Relaxed structures: In0.1875Al0.125Ga0.6875As/In0.25Al0.25Ga0.5As0.8125Sb0.1875 on GaAs(001)

Each layer is strained to the substrate's lattice, and an alloy is one quasirandom cell.

Bulk In0.25Al0.25Ga0.5As0.8125Sb0.1875, strained in its (001) plane (4 Al, 13 As, 8 Ga, 4 In and 3 Sb atoms), relaxed in r2SCAN+rVV10:
32
Lattice="7.9917 0 0 0 7.9917 0 0 0 12.0752" pbc="T T T"
Ga 4.052 0.02 0.645
In 7.925 7.917 0.722
Al 4.004 3.986 0.762
In 0.014 4.054 0.851
As 5.87 0.088 2.254
As 5.882 3.913 2.289
Sb 2.111 7.976 2.345
As 2.124 4.01 2.381
Ga 5.932 2 3.78
In 5.934 6.002 3.79
Al 2.027 2.078 3.883
Al 2.05 5.912 3.911
As 7.944 1.947 5.199
As 4.016 2.03 5.331
As 0.053 6.055 5.295
As 3.937 5.957 5.414
Ga 4.056 0.003 6.718
Ga 7.914 0.03 6.732
In 0 3.974 6.849
Ga 4.007 3.993 6.826
As 5.956 7.973 8.239
As 5.876 4.009 8.34
Sb 2.016 7.985 8.273
As 2.127 4.013 8.359
Ga 5.863 1.987 9.676
Ga 2.165 2.068 9.777
Ga 5.939 5.993 9.762
Al 2.05 5.917 9.879
Sb 7.987 2.034 11.116
As 7.961 5.942 11.141
As 4.036 2.026 11.318
As 4.031 5.975 11.348

A superlattice of the two layers (9 Al, 44 As, 27 Ga, 12 In and 4 Sb atoms), relaxed in r2SCAN:
96
Lattice="7.9917 0 0 0 7.9917 0 0 0 35.5515" pbc="T T T"
In 0.019 0.03 0.694
Ga 7.976 3.974 0.695
In 3.971 0.041 0.774
Ga 4.004 3.953 0.809
As 1.954 3.958 2.172
As 6.03 3.979 2.182
As 6.015 0.004 2.339
As 1.969 0.018 2.383
Ga 1.961 5.931 3.649
Ga 1.957 2.049 3.702
Ga 6.023 2.036 3.677
Ga 6.016 5.945 3.655
As 3.996 2.096 5.035
As 3.989 5.89 5.013
As 7.98 2.001 5.149
As 7.985 5.981 5.117
Ga 3.997 3.999 6.528
Ga 7.988 4 6.538
In 3.992 7.983 6.546
Al 7.988 7.979 6.561
As 1.995 3.987 7.939
As 5.995 3.997 7.942
As 1.897 7.986 8.078
As 6.086 7.987 8.079
Al 1.975 2.038 9.416
Ga 6.018 2.047 9.419
Ga 1.977 5.937 9.412
Ga 6.015 5.941 9.417
As 3.994 2.086 10.782
As 3.996 5.907 10.782
As 0.005 2.103 10.857
As 0 5.889 10.851
Ga 3.994 3.999 12.286
In 4.008 7.991 12.311
Ga 0.003 4 12.379
In 7.985 7.988 12.376
As 2.039 4.007 13.768
As 5.955 4.003 13.751
As 5.964 0 13.982
As 2.034 7.982 13.954
Ga 2.049 2.042 15.241
Ga 5.95 2.07 15.261
Ga 5.95 5.929 15.274
Ga 2.048 5.952 15.287
As 0.014 2.065 16.551
As 7.988 5.934 16.597
As 3.987 2.062 16.745
As 4.01 5.946 16.789
Ga 4.047 0.029 18.109
In 7.933 0.025 18.11
In 0.05 3.976 18.279
Al 3.97 3.981 18.282
As 5.892 0.107 19.68
As 5.91 3.894 19.722
Sb 2.09 7.99 19.786
As 2.103 3.993 19.878
Ga 5.934 1.999 21.227
In 5.963 6.003 21.196
Al 2.028 2.063 21.356
Al 2.029 5.925 21.353
As 7.941 1.944 22.653
As 0.049 6.056 22.744
As 4.023 2.027 22.777
As 3.951 5.959 22.816
Ga 4.061 7.985 24.14
Ga 7.911 0.029 24.174
Ga 4.01 4.001 24.248
In -0.001 3.973 24.294
Sb 2.022 7.983 25.694
As 5.953 7.971 25.664
As 2.135 4.017 25.792
As 5.87 4.009 25.776
Ga 5.861 1.977 27.1
Ga 2.169 2.063 27.2
Ga 5.938 6.002 27.182
Al 2.053 5.925 27.303
Sb 7.987 2.02 28.535
As 7.96 5.958 28.554
As 4.039 2.009 28.742
As 4.034 5.996 28.767
Ga 4.046 0.021 30.179
Al 4.016 3.992 30.21
In 7.929 7.913 30.235
In 0 4.06 30.314
As 5.881 0.09 31.784
As 5.872 3.935 31.751
As 2.134 4.019 31.786
Sb 2.099 7.971 31.887
Ga 5.945 2.042 33.259
Al 2.022 2.144 33.329
In 5.921 5.987 33.305
Al 2.055 5.848 33.383
As 7.965 2.107 34.666
As 4 2.11 34.761
As 0.069 5.891 34.769
As 3.91 5.882 34.916
